Relaxed crystal structures

Ba2CoO4 (P-3m1), relaxed in r2SCAN+U:
{"group": "P-3m1", "cell": {"a": 5.986, "c": 8.209}, "sites": [["Ba", "1a", 0, 0, 0], ["Ba", "1b", 0, 0, 0.5], ["Ba", "2d", "1/3", "2/3", 0.8002], ["Co", "2d", "1/3", "2/3", 0.3011], ["O", "2d", "1/3", "2/3", 0.5158], ["O", "6i", 0.1724, 0.8276, 0.2223]]}

Cs3Co2TaO8 (P-3m1), relaxed in r2SCAN+U:
{"group": "P-3m1", "cell": {"a": 5.836, "c": 8.436}, "sites": [["Ta", "1a", 0, 0, 0], ["Cs", "1b", 0, 0, 0.5], ["Cs", "2d", "1/3", "2/3", 0.7522], ["Co", "2d", "1/3", "2/3", 0.1992], ["O", "2d", "1/3", "2/3", 0.4032], ["O", "6i", 0.1617, 0.8383, 0.1336]]}

Cs4CoSiO6 (Amm2), relaxed in r2SCAN+U:
{"group": "Amm2", "cell": {"a": 5.855, "b": 12.967, "c": 6.856}, "sites": [["Cs", "4d", 0, 0.1527, 0], ["Cs", "4e", 0.5, 0.1539, 0.4131], ["Co", "2a", 0, 0, 0.5681], ["Si", "2b", 0.5, 0, 0.8628], ["O", "4c", 0.2687, 0, 0.7164], ["O", "4d", 0, 0.113, 0.4293], ["O", "4e", 0.5, 0.1062, 0.985]]}

RbNaCoO3 (Cmcm), relaxed in r2SCAN+U:
{"group": "Cmcm", "cell": {"a": 5.761, "b": 10.806, "c": 5.451}, "sites": [["Co", "4c", 0, 0.0469, 0.25], ["O", "4c", 0, 0.2103, 0.25], ["Na", "4c", 0, 0.422, 0.25], ["Rb", "4c", 0, 0.7388, 0.25], ["O", "8e", 0.2092, 0, 0]]}

CsKCoO3 (Ama2), relaxed in r2SCAN:
{"group": "Ama2", "cell": {"a": 5.885, "b": 6.748, "c": 12.05}, "sites": [["O", "4a", 0, 0, 0], ["Co", "4b", 0.25, 0.844, 0.0223], ["O", "4b", 0.25, 0.7557, 0.1592], ["O", "4b", 0.25, 0.6637, 0.9196], ["K", "4b", 0.25, 0.289, 0.8815], ["Cs", "4b", 0.25, 0.29, 0.1841]]}

CsKCoO3 (P21/m), relaxed in r2SCAN+U:
{"group": "P2_1/m", "cell": {"a": 6.609, "b": 5.839, "c": 6.871, "beta": 114.97}, "sites": [["O", "2a", 0, 0, 0], ["Co", "2e", 0.8502, 0.25, 0.0323], ["O", "2e", 0.8783, 0.25, 0.2967], ["O", "2e", 0.5761, 0.25, 0.8335], ["K", "2e", 0.129, 0.25, 0.7092], ["Cs", "2e", 0.4418, 0.25, 0.2992]]}
